Relaxed crystal structures

AgZn2GaO4 (I-42m), relaxed in r2SCAN:
{"group": "I-42m", "cell": {"a": 4.84, "c": 8.588}, "sites": [["Ag", "2a", 0, 0, 0], ["Zn", "4d", 0, 0.5, 0.25], ["Ga", "2b", 0, 0, 0.5], ["O", "8i", 0.2091, 0.2091, 0.3637]]}
